Relaxed point defects in Sr2GeO4 (Pna21)

Each is one defect in a periodic cell, named by the atoms that it adds and removes. Nearby atoms may have rearranged, and its site needn't be the most stable one. Unless it was free, the lattice is the bulk crystal's, which may come from another functional.

Mn in place of one Ge atom (Ge15MnO64Sr32, charge +3), loosely relaxed in r2SCAN:
112
Lattice="0 5.8771 -9.9356 0 -5.8771 -9.9356 -14.3065 0 0" pbc="T T T"
O -6.715 0.127 -17.67
O -0.135 -0.184 -17.187
Sr -8.972 1.346 -17.153
O -3.63 -0.018 -16.306
Sr -12.519 1.156 -16.324
Sr -5.456 1.71 -16.266
O -10.112 -0.174 -15.619
Sr -0.58 -1.671 -15.063
Ge -3.749 -1.272 -15.062
Ge -10.957 -1.631 -15.021
Sr -7.753 -1.648 -14.93
O -7.782 1.686 -14.866
O -5.331 -1.96 -14.668
O -12.565 -0.967 -14.651
O -0.531 1.21 -14.712
O -5.237 0.815 -13.831
O -12.492 1.897 -13.692
O -2.734 -0.806 -13.644
O -10.053 -2.037 -13.528
Sr -9.932 1.104 -13.478
Sr -3.102 1.694 -13.479
O -10.116 3.646 -13.508
Ge -6.858 1.312 -13.385
Mn -14.04 1.603 -13.358
O -0.412 2.966 -12.765
O -7.676 -0.128 -12.705
O -0.387 -2.776 -12.64
O -7.107 -3.236 -12.27
O -14.193 0.434 -12.252
O -7.027 2.659 -12.269
Sr -12.408 -1.668 -12.166
Sr -5.378 -1.37 -12.191
Sr -12.41 4.399 -12.106
O -3.591 -2.957 -11.35
O -3.543 2.944 -11.354
Sr -1.796 -1.224 -11.262
O -10.736 0.032 -11.3
Sr -8.867 4.114 -11.273
Sr -8.894 -1.76 -11.228
Sr -1.826 4.815 -11.194
O -4.188 0.201 -10.73
O -11.405 -3.16 -10.591
O -11.507 2.695 -10.602
Ge -3.388 -4.185 -10.091
Ge -10.54 1.282 -10.059
Ge -3.35 1.668 -10.144
Ge -10.509 -4.614 -10.046
Sr -13.66 -4.505 -9.952
O -13.699 -1.227 -9.951
Sr -6.531 -4.261 -9.936
O -6.548 -1.676 -9.907
O -1.689 1.106 -9.91
Sr -6.531 1.626 -9.927
O -6.531 4.189 -9.911
O -13.704 4.648 -9.876
O -1.741 -4.746 -9.793
O -8.936 1.935 -9.755
O -8.913 -3.96 -9.708
Sr -13.616 1.345 -9.69
O -1.988 -1.887 -8.808
O -9.127 -0.942 -8.796
O -1.982 3.947 -8.804
O -9.125 4.928 -8.842
O -11.443 -5.068 -8.581
O -4.262 -3.739 -8.59
O -4.216 2.028 -8.617
Sr -11.396 -1.705 -8.502
Sr -4.3 -1.167 -8.547
O -11.393 0.856 -8.53
Sr -11.367 4.136 -8.501
Sr -4.295 4.63 -8.51
Ge -0.301 -1.563 -8.445
Ge -7.458 -1.331 -8.407
Ge -0.324 4.343 -8.384
Ge -7.463 4.537 -8.427
O -13.891 -3.029 -7.709
O -6.691 0.133 -7.728
O -13.905 2.903 -7.59
O -0.026 -0.17 -7.382
Sr -1.913 -4.241 -7.32
O -7.228 -2.665 -7.281
Sr -1.889 1.605 -7.308
O -7.217 3.193 -7.313
Sr -8.987 1.324 -7.213
O -10.785 -2.929 -6.33
O -3.559 -0.081 -6.331
Sr -5.413 1.728 -6.303
O -10.772 2.981 -6.308
Sr -12.521 1.193 -6.246
O -2.91 3.129 -5.716
O -2.693 -2.733 -5.559
O -10.125 -0.206 -5.585
Ge -10.944 -1.699 -5.068
Ge -3.714 -1.318 -5.074
Sr -0.656 -1.144 -5.077
Sr -7.731 -1.648 -4.96
O -0.601 1.388 -4.942
O -7.782 1.688 -4.947
O -5.283 -2.049 -4.74
O -12.609 -1.214 -4.709
O -5.21 0.888 -3.881
O -12.326 1.946 -3.809
O -2.83 -0.8 -3.598
Sr -2.968 1.726 -3.584
Sr -10.007 1.27 -3.529
Ge -6.865 1.31 -3.463
Ge -14.005 1.609 -3.408
O -7.628 -0.166 -2.799
O -14.264 0.226 -2.352
Sr -5.331 -1.315 -2.249
O -10.667 0.036 -1.377
O -4.211 0.196 -0.683

Mn in place of one Ge atom (Ge15MnO64Sr32, charge +1, atomic moments summing to 1.9 μB), relaxed in r2SCAN:
112
Lattice="0 5.8771 -9.9356 0 -5.8771 -9.9356 -14.3065 0 0" pbc="T T T"
O -6.711 0.137 -17.661
O -0.106 -0.235 -17.21
Sr -8.986 1.341 -17.162
O -3.602 -0.018 -16.286
Sr -12.561 1.175 -16.252
Sr -5.431 1.745 -16.234
O -10.076 -0.195 -15.594
Ge -10.945 -1.659 -15.034
Ge -3.775 -1.267 -15.041
Sr -7.781 -1.632 -14.911
Sr -0.632 -1.402 -14.935
O -7.781 1.68 -14.863
O -0.555 1.261 -14.799
O -5.382 -1.908 -14.701
O -12.56 -1.03 -14.7
O -5.191 0.933 -13.796
O -12.41 1.925 -13.726
O -2.84 -0.817 -13.572
O -10.043 -2.084 -13.54
Sr -10 1.174 -13.485
Sr -2.949 1.719 -13.482
O -10.068 3.721 -13.535
Ge -6.849 1.328 -13.38
Mn -14.011 1.602 -13.363
O -0.423 -2.791 -12.68
O -7.622 -0.135 -12.699
O -0.417 3.013 -12.715
O -7.079 -3.212 -12.259
O -14.222 0.327 -12.284
O -7.066 2.671 -12.262
Sr -12.446 -1.625 -12.193
Sr -5.337 -1.343 -12.196
Sr -12.45 4.312 -12.171
O -3.559 -2.963 -11.334
Sr -1.761 -1.193 -11.255
O -10.71 0.028 -11.313
O -3.54 2.917 -11.329
Sr -8.885 4.117 -11.256
Sr -8.884 -1.757 -11.244
Sr -1.768 4.733 -11.229
O -11.409 -3.153 -10.616
O -4.231 0.203 -10.646
O -11.433 2.719 -10.616
Ge -10.52 -4.609 -10.06
Ge -3.375 -4.204 -10.085
Ge -10.525 1.272 -10.064
Ge -3.359 1.666 -10.086
Sr -13.662 -4.548 -9.946
Sr -6.523 -4.257 -9.933
O -6.533 -1.682 -9.896
O -13.694 -1.239 -9.924
Sr -13.65 1.336 -9.86
Sr -6.518 1.625 -9.93
O -6.529 4.194 -9.9
O -13.695 4.628 -9.892
O -1.75 -4.811 -9.768
O -1.732 1.06 -9.783
O -8.91 -3.975 -9.734
O -8.914 1.906 -9.743
O -1.979 -1.951 -8.824
O -9.128 -0.961 -8.812
O -1.979 3.923 -8.815
O -9.125 4.918 -8.824
O -11.434 -5.05 -8.578
O -4.262 -3.765 -8.587
O -11.423 0.835 -8.569
O -4.257 2.088 -8.59
Sr -11.407 -1.723 -8.515
Sr -4.272 -1.199 -8.523
Sr -11.396 4.149 -8.518
Sr -4.27 4.655 -8.516
Ge -0.306 -1.588 -8.428
Ge -7.46 -1.333 -8.408
Ge -0.314 4.296 -8.4
Ge -7.459 4.542 -8.415
O -13.878 -3.063 -7.728
O -6.706 0.139 -7.725
O -13.873 2.832 -7.69
Sr -1.868 -4.256 -7.277
O -7.235 -2.672 -7.286
O -0.065 -0.238 -7.319
O -7.227 3.2 -7.297
Sr -8.987 1.335 -7.222
Sr -1.85 1.605 -7.247
O -10.775 -2.923 -6.334
O -3.589 -0.04 -6.338
Sr -12.558 1.187 -6.275
Sr -5.416 1.747 -6.29
O -10.758 2.97 -6.339
O -2.895 3.151 -5.666
O -2.841 -2.733 -5.632
O -10.058 -0.21 -5.63
Ge -10.936 -1.669 -5.094
Ge -3.765 -1.288 -5.094
Sr -7.774 -1.633 -4.96
Sr -0.64 -1.271 -5.008
O -0.619 1.286 -4.935
O -7.778 1.688 -4.932
O -5.37 -1.939 -4.769
O -12.567 -1.089 -4.759
O -5.189 0.941 -3.859
O -12.331 1.962 -3.838
O -2.862 -0.837 -3.607
Sr -2.916 1.717 -3.571
Sr -10.036 1.233 -3.543
Ge -6.853 1.327 -3.447
Ge -14.003 1.603 -3.437
O -7.608 -0.147 -2.769
Sr -5.324 -1.336 -2.259
O -14.244 0.246 -2.338
O -10.7 0.026 -1.375
O -4.239 0.202 -0.692

Mn in place of one Ge atom (Ge15MnO64Sr32, charge -1, atomic moments summing to 3.7 μB), loosely relaxed in r2SCAN:
112
Lattice="0 5.8771 -9.9356 0 -5.8771 -9.9356 -14.3065 0 0" pbc="T T T"
O -11.404 0.789 -18.499
O -6.64 0.091 -17.685
O -0.087 -0.263 -17.198
Sr -8.941 1.237 -17.158
O -3.597 -0.008 -16.293
Sr -12.533 1.157 -16.273
Sr -5.427 1.773 -16.215
O -9.896 -0.348 -15.546
Ge -10.901 -1.728 -14.997
Ge -3.757 -1.255 -15.046
Sr -0.582 -1.294 -14.866
O -0.641 1.282 -14.865
O -7.759 1.679 -14.853
Sr -7.799 -1.741 -14.818
O -5.363 -1.911 -14.727
O -12.453 -0.934 -14.674
O -12.391 2.256 -13.977
O -5.162 0.988 -13.792
Sr -10.089 1.384 -13.656
O -2.863 -0.799 -13.551
O -10.027 -2.287 -13.535
Sr -2.895 1.752 -13.493
Ge -6.841 1.308 -13.371
Ge -13.989 1.706 -13.424
O -0.45 -2.731 -12.689
O -7.53 -0.196 -12.698
O -0.473 3.128 -12.691
O -7.076 -3.204 -12.344
O -14.099 0.356 -12.294
Sr -12.428 -1.587 -12.157
Sr -5.295 -1.355 -12.208
O -7.061 2.62 -12.218
Sr -5.341 4.501 -12.206
Sr -12.467 4.344 -12.145
O -10.634 0.099 -11.462
O -3.508 -2.965 -11.32
Sr -8.908 -1.788 -11.308
Sr -1.709 -1.151 -11.254
O -3.545 2.909 -11.307
Sr -8.902 4.117 -11.264
Sr -1.751 4.723 -11.24
O -4.235 0.199 -10.618
O -11.432 2.732 -10.632
O -11.413 -3.087 -10.503
Ge -3.352 -4.212 -10.071
Ge -10.513 1.271 -10.142
Ge -3.363 1.665 -10.061
Ge -10.519 -4.564 -10.04
Sr -6.517 -4.292 -9.968
Sr -13.651 -4.528 -9.911
O -6.483 -1.738 -9.931
O -13.716 -1.217 -9.914
Sr -13.647 1.339 -9.934
Sr -6.529 1.595 -9.942
O -6.491 4.135 -9.869
O -13.682 4.652 -9.875
O -1.744 -4.831 -9.703
O -8.887 -3.981 -9.729
O -1.741 1.052 -9.745
O -8.922 1.917 -9.738
O -9.069 -0.95 -8.899
O -1.949 -1.972 -8.799
O -1.971 3.914 -8.818
O -9.094 4.894 -8.803
O -11.42 0.806 -8.662
O -4.276 -3.776 -8.598
O -4.259 2.097 -8.567
Ge -7.422 -1.373 -8.457
Sr -4.236 -1.229 -8.523
Sr -11.38 4.122 -8.518
Sr -4.258 4.671 -8.519
Ge -0.275 -1.593 -8.407
Ge -0.305 4.284 -8.399
Ge -7.434 4.497 -8.394
Sr -11.261 -1.708 -8.302
O -6.682 0.107 -7.776
O -13.823 -3.059 -7.709
O -13.867 2.805 -7.726
O -7.238 -2.71 -7.331
O -0.078 -0.27 -7.258
Sr -9.033 1.279 -7.265
O -7.254 3.16 -7.258
Sr -1.834 -4.253 -7.211
Sr -1.83 1.613 -7.221
O -10.793 2.928 -6.351
O -3.6 -0.022 -6.345
Sr -12.568 1.156 -6.288
Sr -5.445 1.706 -6.3
O -10.566 -3.118 -6.232
O -10.369 -0.348 -5.965
O -3.001 -2.746 -5.671
O -2.843 3.182 -5.651
Mn -11.23 -1.773 -5.119
Ge -3.843 -1.268 -5.103
Sr -8.005 -1.679 -5.015
O -7.852 1.478 -4.951
Sr -0.625 -1.241 -4.917
O -0.675 1.287 -4.894
O -5.483 -1.845 -4.803
O -12.596 -0.702 -4.513
O -5.202 0.973 -3.87
O -12.383 2.118 -3.856
Sr -10.229 0.939 -3.681
O -2.916 -0.851 -3.618
Sr -2.921 1.728 -3.57
O -10.025 -1.98 -3.511
Ge -6.889 1.265 -3.454
Ge -14.022 1.654 -3.431
O -7.555 -0.177 -2.665
O -14.272 0.357 -2.263
O -10.731 0.083 -1.355
O -4.217 0.2 -0.712

Mn in place of one Ge atom (Ge15MnO64Sr32, charge -3, atomic moments summing to 3.7 μB), loosely relaxed in r2SCAN:
112
Lattice="0 5.8771 -9.9356 0 -5.8771 -9.9356 -14.3065 0 0" pbc="T T T"
O -6.687 0.093 -17.715
Sr -9.004 1.303 -17.171
Sr -1.826 1.603 -17.157
O -0.102 -0.323 -17.106
O -3.606 -0.1 -16.334
Sr -12.593 1.249 -16.255
Sr -5.39 1.702 -16.182
O -10.15 -0.29 -15.751
Ge -11.226 -1.722 -15.16
Ge -3.863 -1.342 -15.094
Sr -8.039 -1.718 -14.987
O -0.644 1.583 -14.994
O -7.768 1.555 -14.887
O -5.541 -1.801 -14.772
Sr -0.498 -0.948 -14.648
O -12.426 2.772 -14.207
O -12.619 0.156 -13.917
O -5.148 1.003 -13.722
O -10.205 -1.953 -13.566
O -2.933 -0.963 -13.615
Sr -10.32 1.065 -13.603
O -9.984 3.64 -13.511
Ge -6.86 1.262 -13.378
Mn -13.707 1.602 -13.35
Sr -2.646 1.655 -13.448
O -0.514 -2.787 -12.653
O -7.578 -0.203 -12.655
O -0.458 0.37 -12.397
O -0.246 3.07 -12.42
O -7.13 -3.253 -12.255
O -7.078 2.625 -12.276
Sr -5.343 -1.394 -12.245
Sr -5.281 4.44 -12.218
Sr -12.482 -1.557 -12.149
Sr -12.425 4.381 -12.135
O -3.577 -3.034 -11.333
Sr -8.95 -1.776 -11.311
O -10.741 0.07 -11.274
O -3.482 2.857 -11.294
Sr -8.896 4.081 -11.305
Sr -1.684 4.678 -11.259
Sr -1.809 -1.21 -11.23
O -11.393 -3.091 -10.568
O -4.217 0.132 -10.63
O -11.396 2.794 -10.572
Sr -13.827 1.506 -10.216
Ge -10.496 -4.578 -10.106
Ge -3.364 -4.271 -10.084
Sr -13.635 -4.547 -9.951
Sr -6.516 -4.311 -9.958
Ge -10.537 1.317 -10.039
Sr -6.529 1.568 -9.958
Ge -3.369 1.605 -10.048
O -6.491 -1.768 -9.921
O -13.715 -1.083 -9.916
O -6.497 4.126 -9.925
O -1.73 -4.839 -9.755
O -13.647 4.695 -9.814
O -8.89 -3.965 -9.724
O -8.899 1.892 -9.739
O -1.787 0.976 -9.6
O -9.08 -1.004 -8.873
O -9.087 4.894 -8.88
O -1.946 -1.975 -8.781
O -1.944 3.9 -8.824
O -11.405 -5.107 -8.654
O -4.274 -3.82 -8.608
O -4.326 2.065 -8.607
Sr -11.384 -1.659 -8.473
Sr -4.251 -1.268 -8.495
O -11.373 0.867 -8.525
Sr -4.242 4.59 -8.532
Ge -0.272 -1.563 -8.426
Ge -7.425 -1.41 -8.444
Sr -11.314 4.129 -8.376
Ge -0.286 4.268 -8.36
Ge -7.433 4.489 -8.447
O -13.781 -3.076 -7.889
O -6.647 0.065 -7.79
O -13.861 2.736 -7.812
O -7.207 -2.736 -7.307
O -7.23 3.132 -7.344
Sr -8.945 1.178 -7.232
Sr -1.797 1.534 -7.154
O -0.022 -0.38 -7.146
O -10.772 -2.922 -6.393
O -3.605 -0.065 -6.351
Sr -12.581 1.274 -6.312
Sr -5.432 1.717 -6.275
O -10.415 2.756 -6.187
O -3.087 -2.847 -5.732
O -9.888 -0.462 -5.671
O -3.159 2.996 -5.737
Ge -3.772 -1.331 -5.12
Ge -11.02 -1.791 -5.003
Sr -7.852 -1.737 -4.919
Sr -0.316 -1.59 -4.856
O -0.65 1.24 -4.907
O -7.762 1.595 -4.923
O -5.439 -1.81 -4.781
O -12.299 -0.562 -4.632
O -5.155 1.031 -3.808
Sr -10.189 1.232 -3.801
O -12.422 2.175 -3.793
O -2.827 -0.947 -3.642
Sr -2.87 1.695 -3.594
Ge -6.854 1.279 -3.425
Ge -14.047 1.641 -3.434
O -7.501 -0.219 -2.715
O -14.208 0.309 -2.289
O -10.614 0.134 -1.496
O -4.214 0.128 -0.699

Mn in place of one Ge atom (Ge15MnO64Sr32, charge -2, atomic moments summing to 4.6 μB), loosely relaxed in r2SCAN:
112
Lattice="0 5.8771 -9.9356 0 -5.8771 -9.9356 -14.3065 0 0" pbc="T T T"
O -11.434 0.772 -18.515
O -6.635 0.122 -17.716
O -0.092 -0.286 -17.181
Sr -8.949 1.242 -17.156
Sr -1.844 1.602 -17.137
O -3.612 -0.02 -16.297
Sr -12.532 1.2 -16.242
Sr -5.436 1.796 -16.219
O -9.871 -0.33 -15.515
Ge -10.892 -1.71 -15.007
Ge -3.754 -1.261 -15.044
Sr -0.574 -1.316 -14.854
O -7.75 1.706 -14.864
Sr -7.789 -1.724 -14.801
O -0.672 1.262 -14.85
O -5.36 -1.907 -14.724
O -12.454 -0.94 -14.678
O -5.163 1.011 -13.797
O -12.415 2.098 -13.822
Sr -10.089 1.426 -13.654
O -10.021 -2.296 -13.55
O -2.874 -0.804 -13.543
Sr -2.9 1.756 -13.483
Ge -6.842 1.341 -13.38
Ge -14.042 1.631 -13.373
O -0.464 -2.783 -12.695
O -7.523 -0.161 -12.69
O -0.517 3.073 -12.663
O -7.059 -3.14 -12.355
O -14.211 0.263 -12.274
Sr -12.439 -1.613 -12.17
Sr -5.285 -1.336 -12.213
O -7.039 2.646 -12.217
Sr -12.458 4.306 -12.198
Sr -5.336 4.518 -12.214
O -10.65 0.082 -11.468
O -3.52 -2.972 -11.314
Sr -8.912 -1.78 -11.326
O -3.555 2.911 -11.291
Sr -8.891 4.132 -11.273
Sr -1.717 -1.183 -11.249
Sr -1.747 4.708 -11.236
O -4.235 0.204 -10.613
O -11.455 2.709 -10.631
O -11.422 -3.101 -10.513
Ge -10.515 1.259 -10.151
Ge -3.362 -4.217 -10.063
Ge -10.533 -4.58 -10.044
Sr -6.532 -4.292 -9.992
Sr -6.522 1.6 -9.963
Ge -3.361 1.666 -10.049
Sr -13.658 -4.535 -9.924
O -6.47 -1.737 -9.934
O -13.723 -1.263 -9.918
Sr -13.646 1.301 -9.919
O -6.484 4.133 -9.868
O -13.7 4.648 -9.879
O -8.92 1.92 -9.785
O -1.753 -4.833 -9.695
O -8.904 -3.982 -9.738
O -1.743 1.044 -9.733
O -9.062 -0.933 -8.947
O -1.967 -1.968 -8.792
O -1.977 3.903 -8.81
O -9.093 4.883 -8.798
O -11.417 0.788 -8.672
O -4.287 -3.775 -8.597
O -4.259 2.093 -8.556
Sr -11.401 4.131 -8.553
Ge -7.424 -1.352 -8.474
Sr -4.251 -1.227 -8.518
Sr -4.266 4.663 -8.519
Ge -0.285 -1.612 -8.406
Ge -0.307 4.271 -8.395
Ge -7.425 4.516 -8.398
Sr -11.231 -1.726 -8.288
O -6.672 0.127 -7.8
O -13.877 -3.094 -7.707
O -13.862 2.786 -7.74
O -7.253 -2.685 -7.341
O -0.065 -0.271 -7.286
Sr -9.007 1.351 -7.271
Sr -1.814 1.599 -7.21
O -7.211 3.203 -7.241
O -10.805 2.983 -6.391
O -10.587 -3.164 -6.32
O -3.588 -0.027 -6.346
Sr -12.502 1.122 -6.29
Sr -5.436 1.704 -6.283
O -10.164 -0.173 -5.909
O -3.056 -2.776 -5.683
O -2.834 3.177 -5.643
Mn -11.223 -1.743 -5.147
Sr -8.06 -1.614 -5.079
Ge -3.847 -1.273 -5.107
Sr -0.593 -1.263 -4.942
O -0.687 1.276 -4.906
O -7.763 1.516 -4.948
O -5.508 -1.793 -4.815
O -12.679 -0.642 -4.497
O -12.381 2.132 -3.853
O -5.157 0.994 -3.827
Sr -10.213 0.929 -3.691
O -2.912 -0.881 -3.623
Sr -2.874 1.719 -3.553
O -9.994 -1.97 -3.502
Ge -14.007 1.606 -3.45
Ge -6.846 1.309 -3.434
O -7.519 -0.092 -2.577
O -14.292 0.336 -2.259
O -10.742 0.057 -1.348
O -4.22 0.192 -0.703

Mn in place of one Ge atom (Ge15MnO64Sr32, atomic moments summing to 2.8 μB), loosely relaxed in r2SCAN:
112
Lattice="0 5.8771 -9.9356 0 -5.8771 -9.9356 -14.3065 0 0" pbc="T T T"
O -6.675 0.107 -17.674
O -0.068 -0.255 -17.221
Sr -8.953 1.287 -17.167
O -3.592 -0.018 -16.287
Sr -12.543 1.173 -16.235
Sr -5.413 1.755 -16.222
O -9.996 -0.273 -15.588
Ge -10.928 -1.696 -15.022
Ge -3.776 -1.264 -15.042
Sr -7.796 -1.678 -14.872
Sr -0.617 -1.301 -14.891
O -0.609 1.276 -14.866
O -7.765 1.673 -14.868
O -5.388 -1.902 -14.719
O -12.512 -0.991 -14.687
O -12.336 2.126 -13.859
O -5.17 0.97 -13.787
O -2.87 -0.823 -13.553
Sr -10.052 1.258 -13.578
O -10.035 -2.172 -13.54
Sr -2.894 1.731 -13.493
Ge -6.845 1.317 -13.381
Ge -13.981 1.662 -13.396
O -0.435 -2.759 -12.685
O -7.578 -0.169 -12.709
O -0.449 3.114 -12.698
O -7.089 -3.216 -12.299
O -14.156 0.318 -12.268
Sr -12.451 -1.593 -12.172
Sr -5.313 -1.349 -12.204
O -7.082 2.642 -12.243
Sr -12.5 4.319 -12.151
Sr -5.337 4.518 -12.204
O -10.669 0.062 -11.382
O -3.53 -2.962 -11.316
Sr -8.896 -1.765 -11.272
Sr -1.718 -1.164 -11.258
O -3.548 2.908 -11.316
Sr -8.89 4.109 -11.25
Sr -1.756 4.711 -11.25
O -11.404 -3.127 -10.571
O -4.24 0.201 -10.625
O -11.392 2.742 -10.64
Ge -10.514 -4.593 -10.057
Ge -3.357 -4.213 -10.072
Ge -10.511 1.273 -10.101
Ge -3.364 1.663 -10.07
Sr -13.66 -4.545 -9.92
Sr -6.507 -4.265 -9.945
O -6.521 -1.693 -9.921
O -13.671 -1.231 -9.89
Sr -13.657 1.329 -9.929
Sr -6.515 1.604 -9.937
O -6.518 4.162 -9.895
O -13.672 4.635 -9.888
O -1.746 -4.836 -9.727
O -8.892 -3.986 -9.745
O -1.745 1.045 -9.746
O -8.905 1.896 -9.728
O -1.948 -1.978 -8.816
O -9.116 -0.977 -8.821
O -1.965 3.912 -8.822
O -9.109 4.903 -8.827
O -11.402 -5.048 -8.562
O -4.266 -3.773 -8.589
O -11.417 0.826 -8.614
O -4.265 2.101 -8.579
Sr -4.24 -1.224 -8.527
Sr -11.391 4.143 -8.517
Sr -4.253 4.667 -8.523
Sr -11.366 -1.728 -8.428
Ge -0.283 -1.594 -8.406
Ge -7.444 -1.354 -8.431
Ge -0.299 4.282 -8.407
Ge -7.446 4.516 -8.41
O -13.82 -3.058 -7.714
O -6.713 0.121 -7.735
O -13.86 2.807 -7.723
O -7.22 -2.705 -7.325
O -0.083 -0.263 -7.269
O -7.256 3.174 -7.283
Sr -1.829 -4.264 -7.22
Sr -9.014 1.301 -7.239
Sr -1.835 1.611 -7.229
O -3.606 -0.028 -6.35
Sr -12.575 1.173 -6.283
Sr -5.43 1.737 -6.299
O -10.772 2.941 -6.345
O -10.612 -2.996 -6.23
O -2.941 -2.732 -5.659
O -10.269 -0.276 -5.719
O -2.888 3.16 -5.662
Ge -3.825 -1.271 -5.104
Mn -11.077 -1.719 -5.047
Sr -7.881 -1.662 -5.026
Sr -0.68 -1.276 -4.951
O -0.657 1.282 -4.911
O -7.832 1.59 -4.944
O -5.448 -1.884 -4.792
O -12.603 -0.897 -4.704
O -5.205 0.96 -3.868
O -12.355 2.017 -3.852
O -10.01 -2.067 -3.648
O -2.912 -0.835 -3.617
Sr -10.105 1.142 -3.589
Sr -2.926 1.731 -3.565
Ge -6.881 1.293 -3.456
Ge -14.018 1.633 -3.436
O -7.609 -0.174 -2.748
O -14.247 0.304 -2.301
O -10.715 0.043 -1.372
O -4.238 0.206 -0.703

Mn in place of one Ge atom (Ge15MnO64Sr32, charge +2, atomic moments summing to 1 μB), relaxed in r2SCAN:
112
Lattice="0 5.8771 -9.9356 0 -5.8771 -9.9356 -14.3065 0 0" pbc="T T T"
O -6.714 0.13 -17.664
O -0.123 -0.206 -17.194
Sr -8.981 1.345 -17.162
O -3.618 -0.015 -16.292
Sr -12.536 1.164 -16.289
Sr -5.448 1.724 -16.254
O -10.099 -0.178 -15.605
Ge -3.766 -1.27 -15.05
Ge -10.951 -1.643 -15.029
Sr -0.612 -1.558 -15.005
Sr -7.769 -1.642 -14.925
O -7.78 1.68 -14.867
O -5.358 -1.94 -14.682
O -12.567 -1.006 -14.682
O -0.547 1.246 -14.748
O -5.218 0.863 -13.815
O -12.451 1.893 -13.679
O -2.784 -0.819 -13.609
O -10.051 -2.057 -13.534
Sr -9.955 1.137 -13.478
Sr -3.041 1.698 -13.479
O -10.085 3.679 -13.522
Ge -6.854 1.318 -13.383
Mn -14.031 1.612 -13.368
O -0.407 2.996 -12.755
O -0.401 -2.783 -12.656
O -7.656 -0.13 -12.703
O -7.093 -3.224 -12.264
O -14.177 0.389 -12.277
O -7.045 2.666 -12.27
Sr -12.423 -1.653 -12.182
Sr -5.359 -1.355 -12.192
Sr -12.428 4.352 -12.138
O -3.576 -2.958 -11.344
Sr -1.776 -1.205 -11.256
O -10.728 0.031 -11.306
O -3.542 2.93 -11.342
Sr -8.874 4.116 -11.264
Sr -8.891 -1.759 -11.233
Sr -1.804 4.78 -11.207
O -4.21 0.204 -10.69
O -11.408 -3.16 -10.606
O -11.48 2.705 -10.604
Ge -10.514 -4.614 -10.052
Ge -3.381 -4.193 -10.09
Ge -10.536 1.278 -10.061
Ge -3.356 1.667 -10.112
Sr -13.66 -4.522 -9.951
Sr -6.53 -4.258 -9.933
O -6.542 -1.679 -9.902
O -13.7 -1.236 -9.94
Sr -6.529 1.627 -9.928
O -6.533 4.194 -9.909
O -13.703 4.642 -9.884
O -1.743 -4.773 -9.786
O -1.714 1.086 -9.835
Sr -13.635 1.337 -9.765
O -8.928 1.923 -9.754
O -8.912 -3.967 -9.723
O -1.985 -1.919 -8.814
O -9.128 -0.949 -8.802
O -1.983 3.944 -8.806
O -9.127 4.924 -8.832
O -11.44 -5.058 -8.578
O -4.262 -3.752 -8.589
O -4.243 2.06 -8.603
Sr -11.4 -1.717 -8.511
Sr -4.287 -1.18 -8.539
O -11.408 0.843 -8.546
Sr -11.382 4.142 -8.511
Sr -4.287 4.641 -8.509
Ge -0.304 -1.576 -8.436
Ge -7.46 -1.332 -8.407
Ge -0.32 4.325 -8.391
Ge -7.464 4.539 -8.423
O -13.885 -3.047 -7.718
O -6.697 0.134 -7.725
O -13.892 2.874 -7.635
O -0.04 -0.201 -7.356
Sr -1.891 -4.244 -7.307
O -7.23 -2.668 -7.283
Sr -1.872 1.603 -7.28
O -7.221 3.194 -7.31
Sr -8.989 1.329 -7.22
O -10.778 -2.926 -6.334
O -3.575 -0.063 -6.335
Sr -12.539 1.193 -6.261
Sr -5.414 1.737 -6.296
O -10.762 2.977 -6.324
O -2.905 3.141 -5.696
O -2.742 -2.73 -5.586
O -10.083 -0.206 -5.603
Ge -10.931 -1.684 -5.081
Ge -3.73 -1.306 -5.083
Sr -7.747 -1.644 -4.956
Sr -0.644 -1.19 -5.042
O -0.608 1.354 -4.942
O -7.779 1.692 -4.941
O -5.313 -2.009 -4.753
O -12.584 -1.162 -4.737
O -5.203 0.905 -3.869
O -12.325 1.946 -3.82
O -2.843 -0.813 -3.6
Sr -2.947 1.724 -3.58
Sr -10.016 1.255 -3.533
Ge -6.86 1.319 -3.457
Ge -14.003 1.607 -3.422
O -7.622 -0.156 -2.786
O -14.257 0.23 -2.353
Sr -5.327 -1.323 -2.254
O -10.687 0.029 -1.375
O -4.221 0.197 -0.686
